Relaxed structures: Pnma Ni2Si(001) on Fm-3m TiN(100)

4 cells of Ni2Si(001) on 8 of TiN(100), with [1-10] along [011]; the film is strained by +1.7% and −3.1% in the plane and +0.6% along its normal. The learned potential PET-MAD placed the film on the substrate, for up to three pairs of terminations. DFT then relaxed up to 6 Å on each side of the interface, with the rest of the substrate held and the rest of the film rigid, and the same atoms of each slab alone.

The interface (48 N, 64 Ni, 32 Si and 48 Ti atoms), relaxed in r2SCAN+rVV10:
192
Lattice="-5.9858 0 0 -2.9929 -11.9716 0 0 0 40.32" pbc="T T F"
N -5.984 -8.979 7.318
N -2.991 -8.979 7.318
N -5.984 -5.986 7.318
N -2.991 -5.986 7.318
N -5.984 -2.993 7.318
N -2.991 -2.993 7.318
N -5.984 0 7.318
N -2.991 0 7.318
Ti -7.482 -10.478 7.5
Ti -4.489 -10.478 7.5
Ti -7.482 -7.485 7.5
Ti -4.489 -7.485 7.5
Ti -4.489 -4.492 7.5
Ti -1.496 -4.492 7.5
Ti -4.489 -1.499 7.5
Ti -1.496 -1.499 7.5
N -7.482 -10.477 9.481
N -4.49 -10.477 9.481
Ti -5.988 -8.981 9.501
Ti -2.995 -8.981 9.501
N -7.482 -7.484 9.481
N -4.49 -7.484 9.481
Ti -5.988 -5.988 9.501
Ti -2.995 -5.988 9.501
N -4.49 -4.491 9.481
N -1.497 -4.491 9.481
Ti -5.988 -2.995 9.501
Ti -2.995 -2.995 9.501
N -4.49 -1.498 9.481
N -1.497 -1.498 9.481
Ti -2.995 -0.002 9.501
Ti -0.002 -0.002 9.501
Ti -7.485 -10.475 11.581
Ti -4.492 -10.475 11.581
N -5.986 -8.98 11.611
N -2.993 -8.98 11.611
Ti -7.485 -7.482 11.581
Ti -4.492 -7.482 11.581
N -5.986 -5.987 11.611
N -2.993 -5.987 11.611
Ti -4.492 -4.49 11.581
Ti -1.499 -4.49 11.581
N -5.986 -2.994 11.611
N -2.993 -2.994 11.611
Ti -4.492 -1.497 11.581
Ti -1.499 -1.497 11.581
N -2.993 -0.001 11.611
N -0.001 -0.001 11.611
N -7.486 -10.477 13.703
N -4.495 -10.479 13.69
Ti -5.99 -8.981 13.723
Ti -2.994 -8.98 13.727
N -7.479 -7.483 13.701
N -4.486 -7.482 13.684
Ti -5.978 -5.982 13.716
Ti -2.982 -5.987 13.713
N -4.485 -4.489 13.703
N -1.493 -4.489 13.688
Ti -5.986 -2.992 13.709
Ti -2.993 -2.994 13.71
N -4.492 -1.499 13.692
N -1.5 -1.499 13.707
Ti -3.002 -0.004 13.719
Ti -0.005 -0.005 13.716
Ti -7.51 -10.49 15.819
Ti -4.508 -10.481 15.803
N -2.991 -8.982 15.832
Ti -7.456 -7.473 15.813
Ti -4.478 -7.484 15.794
N -5.967 -5.985 15.823
Ti -4.46 -4.485 15.81
Ti -1.475 -4.484 15.801
N -2.988 -2.994 15.84
Ti -4.511 -1.502 15.81
Ti -1.511 -1.495 15.82
N -0.018 -0.004 15.85
N -5.993 -8.983 15.852
N -2.97 -5.988 15.864
N -5.981 -2.995 15.872
N -3.012 -0.004 15.862
Ti -6.062 -11.948 17.941
N -4.543 -10.465 17.853
Ti -5.967 -9.012 17.915
Ti -3.023 -8.945 17.858
N -7.434 -7.479 17.917
N -4.45 -7.491 17.875
Ti -5.894 -5.959 17.883
N -4.44 -4.5 17.858
N -1.468 -4.491 17.868
Ti -2.962 -3.012 17.927
N -4.521 -1.489 17.86
N -1.502 -1.524 17.889
N -7.529 -10.482 17.969
Ti -2.925 -6.004 17.96
Ti -5.986 -2.99 17.998
Ti -0.056 -0.042 17.951
Ni -4.366 -4.372 19.723
Ni -1.833 -1.405 19.745
Ni -8.341 -10.445 19.815
Ni -6.741 -7.359 19.78
Si -4.509 -11.153 20.398
Si -3.924 -2.191 20.424
Si -6.314 -5.221 20.536
Si -2.57 -8.243 20.611
Ni -6.347 -9.673 20.815
Ni -4.35 -6.71 20.757
Ni -2.098 -3.716 20.813
Ni -5.692 -0.743 20.853
Ni -5.678 -3.239 21.531
Ni -3.291 -0.231 21.462
Ni -2.021 -6.234 21.641
Ni -4.145 -9.274 21.672
Si -5.914 -7.798 21.995
Si -3.746 -4.787 21.978
Si -1.417 -1.817 22.018
Si -8.047 -10.846 22.06
Ni -4.194 -11.571 22.732
Ni -5.753 -5.596 22.745
Ni -3.499 -2.564 22.712
Ni -7.944 -8.607 22.776
Ni -6.078 -10.093 23.301
Ni -3.862 -7.09 23.257
Ni -1.628 -4.082 23.264
Ni -5.36 -1.104 23.317
Si -1.805 -6.309 23.95
Si -5.54 -3.325 23.898
Si -3.279 -0.341 23.866
Si -4.028 -9.312 23.967
Ni -8.27 -10.739 24.335
Ni -6.028 -7.738 24.313
Ni -3.791 -4.747 24.309
Ni -1.555 -1.762 24.326
Ni -4.712 -11.172 25.171
Ni -2.457 -8.154 25.177
Ni -6.198 -5.158 25.164
Ni -3.96 -2.176 25.162
Si -6.697 -9.59 25.545
Si -4.453 -6.597 25.545
Si -2.208 -3.604 25.545
Si -5.949 -0.612 25.545
Ni -6.887 -11.816 26.202
Ni -4.643 -8.823 26.202
Ni -2.398 -5.83 26.202
Ni -6.139 -2.837 26.202
Ni -2.772 -10.319 26.794
Ni -6.513 -7.327 26.794
Ni -4.268 -4.334 26.794
Ni -2.024 -1.341 26.794
Si -4.827 -11.085 27.452
Si -2.582 -8.093 27.452
Si -6.323 -5.1 27.452
Si -4.078 -2.107 27.452
Ni -6.585 -9.665 27.847
Ni -4.34 -6.672 27.847
Ni -2.095 -3.679 27.847
Ni -5.836 -0.686 27.847
Ni -4.202 -9.211 28.663
Ni -1.957 -6.218 28.663
Ni -5.698 -3.225 28.663
Ni -3.454 -0.232 28.663
Si -8.208 -10.77 29.069
Si -5.964 -7.778 29.069
Si -3.719 -4.785 29.069
Si -1.474 -1.792 29.069
Ni -4.275 -11.542 29.72
Ni -8.017 -8.55 29.72
Ni -5.772 -5.557 29.72
Ni -3.527 -2.564 29.72
Ni -6.153 -10.048 30.256
Ni -3.908 -7.055 30.256
Ni -1.663 -4.062 30.256
Ni -5.404 -1.069 30.256
Si -4.085 -9.286 30.954
Si -1.84 -6.293 30.954
Si -5.581 -3.3 30.954
Si -3.337 -0.307 30.954
Ni -8.342 -10.688 31.394
Ni -6.098 -7.695 31.394
Ni -3.853 -4.702 31.394
Ni -1.608 -1.709 31.394
Ni -4.69 -11.189 32.167
Ni -2.446 -8.196 32.167
Ni -6.187 -5.203 32.167
Ni -3.942 -2.21 32.167
Si -6.649 -9.649 32.561
Si -4.404 -6.656 32.561
Si -2.16 -3.663 32.561
Si -5.901 -0.67 32.561
Ni -6.871 -11.84 33.075
Ni -4.627 -8.847 33.075
Ni -2.382 -5.854 33.075
Ni -6.123 -2.861 33.075

The strained slab of Pnma Ni2Si(001) alone (64 Ni and 32 Si atoms), relaxed in r2SCAN+rVV10:
96
Lattice="-5.9858 0 0 -2.9929 -11.9716 0 0 0 26.88" pbc="T T F"
Ni -2.682 -10.428 6.855
Ni -6.423 -7.435 6.855
Ni -4.178 -4.442 6.855
Ni -1.934 -1.449 6.855
Si -4.727 -11.212 7.323
Si -2.482 -8.219 7.323
Si -6.223 -5.226 7.323
Si -3.979 -2.233 7.323
Ni -6.483 -9.772 7.769
Ni -4.239 -6.779 7.769
Ni -1.994 -3.786 7.769
Ni -5.735 -0.793 7.769
Ni -4.156 -9.266 8.525
Ni -1.911 -6.273 8.525
Ni -5.652 -3.28 8.525
Ni -3.408 -0.287 8.525
Si -8.124 -10.854 8.972
Si -5.879 -7.861 8.972
Si -3.634 -4.868 8.972
Si -1.389 -1.875 8.972
Ni -4.219 -11.601 9.655
Ni -7.96 -8.608 9.655
Ni -5.715 -5.615 9.655
Ni -3.471 -2.622 9.655
Ni -6.081 -10.103 10.224
Ni -3.836 -7.11 10.224
Ni -1.591 -4.117 10.224
Ni -5.332 -1.124 10.224
Si -4.008 -9.345 10.85
Si -1.763 -6.352 10.85
Si -5.504 -3.359 10.85
Si -3.259 -0.366 10.85
Ni -8.25 -10.765 11.264
Ni -6.005 -7.772 11.264
Ni -3.761 -4.779 11.264
Ni -1.516 -1.786 11.264
Ni -4.664 -11.198 12.096
Ni -2.42 -8.205 12.096
Ni -6.161 -5.212 12.096
Ni -3.916 -2.22 12.096
Si -6.655 -9.632 12.483
Si -4.41 -6.639 12.483
Si -2.166 -3.646 12.483
Si -5.907 -0.653 12.483
Ni -6.845 -11.857 13.141
Ni -4.6 -8.864 13.141
Ni -2.355 -5.872 13.141
Ni -6.096 -2.879 13.141
Ni -2.729 -10.361 13.733
Ni -6.471 -7.368 13.733
Ni -4.226 -4.375 13.733
Ni -1.981 -1.382 13.733
Si -4.784 -11.127 14.391
Si -2.539 -8.134 14.391
Si -6.28 -5.141 14.391
Si -4.036 -2.148 14.391
Ni -6.542 -9.707 14.786
Ni -4.298 -6.714 14.786
Ni -2.053 -3.721 14.786
Ni -5.794 -0.728 14.786
Ni -4.159 -9.252 15.602
Ni -1.915 -6.259 15.602
Ni -5.656 -3.266 15.602
Ni -3.411 -0.274 15.602
Si -8.166 -10.812 16.008
Si -5.921 -7.819 16.008
Si -3.676 -4.826 16.008
Si -1.432 -1.833 16.008
Ni -4.233 -11.584 16.659
Ni -7.974 -8.591 16.659
Ni -5.729 -5.598 16.659
Ni -3.485 -2.605 16.659
Ni -6.11 -10.089 17.195
Ni -3.866 -7.097 17.195
Ni -1.621 -4.104 17.195
Ni -5.362 -1.111 17.195
Si -4.043 -9.327 17.893
Si -1.798 -6.334 17.893
Si -5.539 -3.341 17.893
Si -3.294 -0.349 17.893
Ni -8.3 -10.729 18.333
Ni -6.055 -7.736 18.333
Ni -3.811 -4.743 18.333
Ni -1.566 -1.75 18.333
Ni -4.648 -11.23 19.105
Ni -2.403 -8.238 19.105
Ni -6.144 -5.245 19.105
Ni -3.9 -2.252 19.105
Si -6.607 -9.691 19.499
Si -4.362 -6.698 19.499
Si -2.117 -3.705 19.499
Si -5.859 -0.712 19.499
Ni -6.829 -11.882 20.014
Ni -4.584 -8.889 20.014
Ni -2.339 -5.896 20.014
Ni -6.081 -2.903 20.014

The interface (48 N, 64 Ni, 32 Si and 48 Ti atoms), relaxed in r2SCAN+rVV10:
192
Lattice="-5.9858 0 0 -2.9929 -11.9716 0 0 0 40.32" pbc="T T F"
N -5.984 -8.979 7.297
N -2.991 -8.979 7.297
N -5.984 -5.986 7.297
N -2.991 -5.986 7.297
N -5.984 -2.993 7.297
N -2.991 -2.993 7.297
N -5.984 0 7.297
N -2.991 0 7.297
Ti -7.482 -10.478 7.48
Ti -4.489 -10.478 7.48
Ti -7.482 -7.485 7.48
Ti -4.489 -7.485 7.48
Ti -4.489 -4.492 7.48
Ti -1.496 -4.492 7.48
Ti -4.489 -1.499 7.48
Ti -1.496 -1.499 7.48
N -7.482 -10.477 9.461
N -4.49 -10.477 9.461
Ti -5.988 -8.981 9.481
Ti -2.995 -8.981 9.481
N -7.482 -7.484 9.461
N -4.49 -7.484 9.461
Ti -5.988 -5.988 9.481
Ti -2.995 -5.988 9.481
N -4.49 -4.491 9.461
N -1.497 -4.491 9.461
Ti -5.988 -2.995 9.481
Ti -2.995 -2.995 9.481
N -4.49 -1.498 9.461
N -1.497 -1.498 9.461
Ti -2.995 -0.002 9.481
Ti -0.002 -0.002 9.481
Ti -7.485 -10.475 11.561
Ti -4.492 -10.475 11.561
N -5.986 -8.98 11.59
N -2.993 -8.98 11.59
Ti -7.485 -7.482 11.561
Ti -4.492 -7.482 11.561
N -5.986 -5.987 11.59
N -2.993 -5.987 11.59
Ti -4.492 -4.49 11.561
Ti -1.499 -4.49 11.561
N -5.986 -2.994 11.59
N -2.993 -2.994 11.59
Ti -4.492 -1.497 11.561
Ti -1.499 -1.497 11.561
N -2.993 -0.001 11.59
N -0.001 -0.001 11.59
Ti -8.977 -11.97 13.69
Ti -5.985 -11.967 13.695
N -7.482 -10.473 13.67
N -4.49 -10.474 13.687
Ti -5.988 -8.98 13.699
Ti -2.995 -8.976 13.706
N -7.485 -7.483 13.694
N -4.493 -7.483 13.675
Ti -5.988 -5.992 13.705
Ti -2.995 -5.988 13.699
N -4.491 -4.49 13.684
N -1.495 -4.492 13.667
Ti -5.987 -2.993 13.686
Ti -2.99 -2.995 13.694
N -4.49 -1.497 13.678
N -1.493 -1.494 13.662
N -8.973 -11.969 15.817
N -5.98 -11.966 15.84
Ti -7.481 -10.473 15.786
Ti -4.489 -10.479 15.802
N -5.995 -8.979 15.837
Ti -7.494 -7.49 15.817
Ti -4.495 -7.483 15.802
N -2.995 -5.991 15.837
Ti -4.494 -4.49 15.797
Ti -1.489 -4.494 15.782
N -5.978 -2.992 15.841
N -2.98 -2.991 15.79
Ti -4.484 -1.495 15.789
Ti -1.481 -1.491 15.766
N -2.997 -8.978 15.851
N -5.988 -5.989 15.854
N -7.49 -10.486 17.846
N -4.493 -4.466 17.823
Ti -2.911 -2.966 17.829
N -4.455 -1.497 17.842
N -1.466 -1.486 17.828
Ti -5.987 -11.958 17.929
N -4.483 -10.479 17.897
Ti -5.992 -8.97 17.936
Ti -3.02 -9.002 17.925
N -7.501 -7.47 17.935
N -4.521 -7.488 17.856
Ti -6.004 -5.977 17.918
Ti -2.987 -5.97 17.934
N -1.469 -4.498 17.862
Ti -5.964 -0.026 17.904
Ti -6.02 -2.982 17.984
Ni -4.28 -4.276 19.646
Ni -4.229 -1.665 19.728
Ni -4.503 -10.667 19.797
Ni -7.882 -7.631 19.833
Si -6.402 -9.292 20.538
Si -4.013 -6.348 20.493
Si -2.359 -2.999 20.482
Si -5.867 -0.225 20.554
Ni -6.635 -11.534 21.037
Ni -4.292 -8.482 21.043
Ni -2.072 -5.293 21.032
Ni -6.067 -2.75 20.963
Ni -8.441 -9.979 21.553
Ni -6.144 -6.979 21.551
Ni -1.773 -1.031 21.65
Ni -4.001 -3.971 21.931
Si -2.281 -7.723 22.149
Si -3.972 -1.695 22.117
Si -4.593 -10.725 22.164
Si -6.057 -4.76 22.168
Ni -1.807 -3.336 22.722
Ni -6.325 -9.306 22.774
Ni -4.05 -6.355 22.757
Ni -5.635 -0.264 22.783
Ni -6.198 -11.864 23.499
Ni -3.913 -8.881 23.481
Ni -1.624 -5.915 23.454
Ni -5.485 -2.802 23.523
Si -7.952 -10.393 23.919
Si -5.68 -7.426 23.918
Si -1.249 -1.429 23.916
Si -3.337 -4.516 24.001
Ni -5.496 -5.167 24.535
Ni -3.299 -2.227 24.532
Ni -4.04 -11.166 24.571
Ni -7.762 -8.174 24.559
Ni -5.885 -9.668 25.182
Ni -3.638 -6.687 25.188
Ni -1.388 -3.684 25.174
Ni -5.133 -0.683 25.174
Si -6.074 -11.896 25.819
Si -3.829 -8.903 25.819
Si -1.585 -5.91 25.819
Si -5.326 -2.917 25.819
Ni -8.056 -10.324 26.215
Ni -5.812 -7.331 26.215
Ni -3.567 -4.338 26.215
Ni -1.322 -1.345 26.215
Ni -4.465 -10.763 27.035
Ni -2.22 -7.77 27.035
Ni -5.961 -4.777 27.035
Ni -3.717 -1.784 27.035
Si -6.447 -9.191 27.43
Si -4.202 -6.198 27.43
Si -1.958 -3.205 27.43
Si -5.699 -0.212 27.43
Ni -6.637 -11.416 28.087
Ni -4.392 -8.423 28.087
Ni -2.148 -5.43 28.087
Ni -5.889 -2.437 28.087
Ni -2.528 -9.918 28.632
Ni -6.269 -6.925 28.632
Ni -4.024 -3.932 28.632
Ni -1.78 -0.94 28.632
Si -4.557 -10.711 29.363
Si -2.312 -7.718 29.363
Si -6.053 -4.725 29.363
Si -3.808 -1.732 29.363
Ni -6.338 -9.256 29.708
Ni -4.093 -6.263 29.708
Ni -1.849 -3.27 29.708
Ni -5.59 -0.277 29.708
Ni -6.188 -11.816 30.526
Ni -3.943 -8.823 30.526
Ni -1.699 -5.83 30.526
Ni -5.44 -2.837 30.526
Si -7.991 -10.348 30.876
Si -5.746 -7.355 30.876
Si -3.502 -4.362 30.876
Si -1.257 -1.369 30.876
Ni -4.048 -11.14 31.751
Ni -7.789 -8.147 31.751
Ni -5.545 -5.154 31.751
Ni -3.3 -2.161 31.751
Ni -5.892 -9.656 32.106
Ni -3.647 -6.664 32.106
Ni -1.402 -3.671 32.106
Ni -5.143 -0.678 32.106
Si -6.098 -11.869 32.835
Si -3.853 -8.876 32.835
Si -1.609 -5.883 32.835
Si -5.35 -2.89 32.835
Ni -8.039 -10.353 33.055
Ni -5.794 -7.36 33.055
Ni -3.55 -4.367 33.055
Ni -1.305 -1.374 33.055

The strained slab of Pnma Ni2Si(001) alone (64 Ni and 32 Si atoms), relaxed in r2SCAN+rVV10:
96
Lattice="-5.9858 0 0 -2.9929 -11.9716 0 0 0 25.92" pbc="T T F"
Ni -4.414 -10.772 6.502
Ni -2.169 -7.779 6.502
Ni -5.91 -4.787 6.502
Ni -3.666 -1.793 6.502
Si -6.375 -9.245 6.731
Si -4.13 -6.252 6.731
Si -1.886 -3.259 6.731
Si -5.627 -0.266 6.732
Ni -6.584 -11.452 7.43
Ni -4.339 -8.46 7.43
Ni -2.094 -5.467 7.43
Ni -5.835 -2.474 7.43
Ni -8.425 -9.967 7.811
Ni -6.18 -6.974 7.81
Ni -3.936 -3.981 7.811
Ni -1.691 -0.988 7.811
Si -4.526 -10.716 8.678
Si -2.281 -7.724 8.678
Si -6.022 -4.731 8.678
Si -3.778 -1.738 8.678
Ni -6.321 -9.263 9.05
Ni -4.076 -6.27 9.05
Ni -1.831 -3.278 9.05
Ni -5.572 -0.285 9.05
Ni -6.171 -11.813 9.847
Ni -3.927 -8.82 9.848
Ni -1.682 -5.827 9.848
Ni -5.423 -2.834 9.848
Si -7.936 -10.379 10.228
Si -5.691 -7.386 10.228
Si -3.446 -4.393 10.228
Si -1.202 -1.4 10.228
Ni -3.997 -11.161 10.911
Ni -7.738 -8.168 10.911
Ni -5.493 -5.175 10.911
Ni -3.249 -2.183 10.911
Ni -5.872 -9.666 11.506
Ni -3.627 -6.673 11.506
Ni -1.382 -3.68 11.506
Ni -5.123 -0.687 11.506
Si -6.061 -11.891 12.156
Si -3.816 -8.898 12.156
Si -1.571 -5.906 12.156
Si -5.312 -2.913 12.156
Ni -8.043 -10.319 12.551
Ni -5.798 -7.326 12.551
Ni -3.554 -4.333 12.551
Ni -1.309 -1.34 12.551
Ni -4.451 -10.758 13.371
Ni -2.207 -7.766 13.371
Ni -5.948 -4.773 13.371
Ni -3.703 -1.78 13.371
Si -6.434 -9.186 13.766
Si -4.189 -6.193 13.766
Si -1.944 -3.2 13.766
Si -5.685 -0.207 13.766
Ni -6.623 -11.412 14.423
Ni -4.379 -8.419 14.423
Ni -2.134 -5.426 14.423
Ni -5.875 -2.433 14.423
Ni -2.514 -9.914 14.968
Ni -6.255 -6.921 14.968
Ni -4.011 -3.928 14.968
Ni -1.766 -0.935 14.968
Si -4.543 -10.706 15.699
Si -2.298 -7.713 15.699
Si -6.04 -4.721 15.699
Si -3.795 -1.728 15.699
Ni -6.324 -9.251 16.045
Ni -4.08 -6.258 16.045
Ni -1.835 -3.265 16.045
Ni -5.576 -0.272 16.045
Ni -6.175 -11.811 16.863
Ni -3.93 -8.818 16.863
Ni -1.685 -5.825 16.863
Ni -5.426 -2.832 16.863
Si -7.977 -10.343 17.212
Si -5.733 -7.35 17.212
Si -3.488 -4.357 17.212
Si -1.243 -1.364 17.212
Ni -4.035 -11.135 18.087
Ni -7.776 -8.142 18.087
Ni -5.531 -5.15 18.087
Ni -3.286 -2.157 18.087
Ni -5.878 -9.652 18.443
Ni -3.633 -6.659 18.443
Ni -1.389 -3.666 18.443
Ni -5.13 -0.673 18.443
Si -6.084 -11.864 19.172
Si -3.84 -8.871 19.172
Si -1.595 -5.879 19.172
Si -5.336 -2.886 19.172
Ni -8.026 -10.348 19.392
Ni -5.781 -7.355 19.392
Ni -3.536 -4.362 19.392
Ni -1.292 -1.369 19.392

The interface (48 N, 64 Ni, 32 Si and 48 Ti atoms), relaxed in r2SCAN+rVV10:
192
Lattice="-5.9858 0 0 -2.9929 -11.9716 0 0 0 40.32" pbc="T T F"
N -5.984 -8.979 7.313
N -2.991 -8.979 7.313
N -5.984 -5.986 7.313
N -2.991 -5.986 7.313
N -5.984 -2.993 7.313
N -2.991 -2.993 7.313
N -5.984 0 7.313
N -2.991 0 7.313
Ti -7.482 -10.478 7.495
Ti -4.489 -10.478 7.495
Ti -7.482 -7.485 7.495
Ti -4.489 -7.485 7.495
Ti -4.489 -4.492 7.495
Ti -1.496 -4.492 7.495
Ti -4.489 -1.499 7.495
Ti -1.496 -1.499 7.495
N -7.482 -10.477 9.476
N -4.49 -10.477 9.476
Ti -5.988 -8.981 9.496
Ti -2.995 -8.981 9.496
N -7.482 -7.484 9.476
N -4.49 -7.484 9.476
Ti -5.988 -5.988 9.496
Ti -2.995 -5.988 9.496
N -4.49 -4.491 9.476
N -1.497 -4.491 9.476
Ti -5.988 -2.995 9.496
Ti -2.995 -2.995 9.496
N -4.49 -1.498 9.476
N -1.497 -1.498 9.476
Ti -2.995 -0.002 9.496
Ti -0.002 -0.002 9.496
Ti -7.485 -10.475 11.576
Ti -4.492 -10.475 11.576
N -5.986 -8.98 11.606
N -2.993 -8.98 11.606
Ti -7.485 -7.482 11.576
Ti -4.492 -7.482 11.576
N -5.986 -5.987 11.606
N -2.993 -5.987 11.606
Ti -4.492 -4.49 11.576
Ti -1.499 -4.49 11.576
N -5.986 -2.994 11.606
N -2.993 -2.994 11.606
Ti -4.492 -1.497 11.576
Ti -1.499 -1.497 11.576
N -2.993 -0.001 11.606
N -0.001 -0.001 11.606
Ti -8.976 -11.966 13.74
N -7.483 -10.471 13.7
N -4.49 -10.472 13.691
Ti -5.99 -8.977 13.727
Ti -2.999 -8.968 13.722
N -7.486 -7.48 13.682
N -4.492 -7.479 13.694
Ti -5.989 -5.989 13.707
Ti -2.991 -5.98 13.701
N -4.492 -4.487 13.673
N -1.5 -4.48 13.676
Ti -5.988 -2.98 13.718
Ti -2.999 -2.989 13.714
N -4.489 -1.488 13.693
N -1.495 -1.489 13.708
Ti -2.988 0.001 13.731
N -8.974 -11.965 15.839
Ti -7.475 -10.463 15.843
Ti -4.488 -10.465 15.809
N -5.988 -8.963 15.836
N -2.996 -8.965 15.836
Ti -7.504 -7.468 15.796
Ti -4.495 -7.459 15.829
N -6 -5.975 15.797
N -3.005 -5.974 15.839
Ti -4.495 -4.475 15.781
Ti -1.518 -4.483 15.786
N -5.986 -2.978 15.834
N -2.993 -2.981 15.82
Ti -4.472 -1.493 15.809
N -5.975 -11.959 15.862
Ti -1.494 -1.481 15.852
N -7.507 -7.456 17.85
Ti -6.038 -5.941 17.83
N -4.534 -4.501 17.823
N -1.471 -4.471 17.83
Ti -8.919 -11.936 17.89
N -4.469 -10.454 17.869
Ti -5.963 -8.988 17.903
Ti -3.021 -8.914 17.908
Ti -5.974 -3.046 17.901
Ti -3.065 -3.018 17.896
N -4.468 -1.495 17.903
Ti -5.962 -11.968 17.964
N -7.48 -10.436 17.978
N -4.525 -7.431 17.973
Ti -2.965 -5.932 18.003
N -1.474 -1.494 18.079
Si -7.505 -10.235 19.86
Si -4.927 -7.242 19.879
Si -1.083 -1.301 19.931
Si -2.83 -4.17 20.177
Ni -4.819 -2.648 20.317
Ni -6.879 -5.761 20.358
Ni -5.725 -11.617 20.513
Ni -3.232 -8.728 20.483
Ni -5.773 -9.093 20.892
Ni -5.272 -0.138 20.855
Ni -3.332 -6.173 21.045
Ni -1.069 -3.215 21.155
Si -5.268 -4.616 21.438
Si -4.027 -10.528 21.595
Si -7.587 -7.602 21.553
Si -3.394 -1.443 21.598
Ni -7.848 -9.871 22.204
Ni -5.54 -6.814 22.185
Ni -1.236 -0.848 22.218
Ni -3.349 -3.689 22.279
Ni -1.495 -5.288 22.755
Ni -5.27 -2.263 22.799
Ni -5.966 -11.238 22.93
Ni -3.707 -8.285 22.851
Si -5.078 -0.046 23.344
Si -5.82 -9.008 23.361
Si -3.561 -6.037 23.419
Si -1.331 -3.044 23.466
Ni -7.539 -7.586 23.845
Ni -5.322 -4.607 23.792
Ni -3.781 -10.601 23.866
Ni -3.084 -1.616 23.863
Ni -7.382 -10.16 24.683
Ni -5.142 -7.183 24.669
Ni -2.908 -4.205 24.677
Ni -0.637 -1.18 24.666
Si -5.372 -11.749 25.101
Si -3.135 -8.744 25.082
Si -6.885 -5.74 25.055
Si -4.654 -2.765 25.06
Ni -5.213 -9.507 25.721
Ni -2.969 -6.514 25.721
Ni -6.71 -3.521 25.721
Ni -4.465 -0.528 25.721
Ni -3.344 -11.004 26.31
Ni -7.085 -8.011 26.31
Ni -4.84 -5.018 26.31
Ni -2.596 -2.025 26.31
Si -7.277 -10.235 26.97
Si -5.032 -7.242 26.97
Si -2.787 -4.249 26.97
Si -0.543 -1.256 26.97
Ni -5.518 -11.656 27.365
Ni -3.273 -8.663 27.365
Ni -7.014 -5.67 27.365
Ni -4.769 -2.677 27.365
Ni -5.652 -9.122 28.178
Ni -3.408 -6.129 28.178
Ni -1.163 -3.136 28.178
Ni -4.904 -0.143 28.178
Si -3.882 -10.559 28.547
Si -7.623 -7.566 28.547
Si -5.378 -4.573 28.547
Si -3.134 -1.58 28.547
Ni -7.809 -9.792 29.247
Ni -5.565 -6.799 29.247
Ni -3.32 -3.806 29.247
Ni -1.075 -0.813 29.247
Ni -5.945 -11.29 29.813
Ni -3.7 -8.297 29.813
Ni -1.455 -5.305 29.813
Ni -5.197 -2.312 29.813
Si -5.753 -9.067 30.48
Si -3.509 -6.074 30.48
Si -1.264 -3.081 30.48
Si -5.005 -0.088 30.48
Ni -3.759 -10.631 30.791
Ni -7.5 -7.638 30.791
Ni -5.255 -4.645 30.791
Ni -3.01 -1.652 30.791
Ni -7.344 -10.202 31.723
Ni -5.099 -7.209 31.723
Ni -2.855 -4.216 31.723
Ni -0.61 -1.223 31.723
Si -5.335 -11.784 32.266
Si -3.091 -8.791 32.266
Si -6.832 -5.798 32.266
Si -4.587 -2.805 32.266
Ni -5.176 -9.537 32.62
Ni -2.932 -6.544 32.62
Ni -6.673 -3.551 32.62
Ni -4.428 -0.558 32.62
Ni -3.275 -11.056 33.047
Ni -7.016 -8.064 33.047
Ni -4.772 -5.071 33.047
Ni -2.527 -2.078 33.047
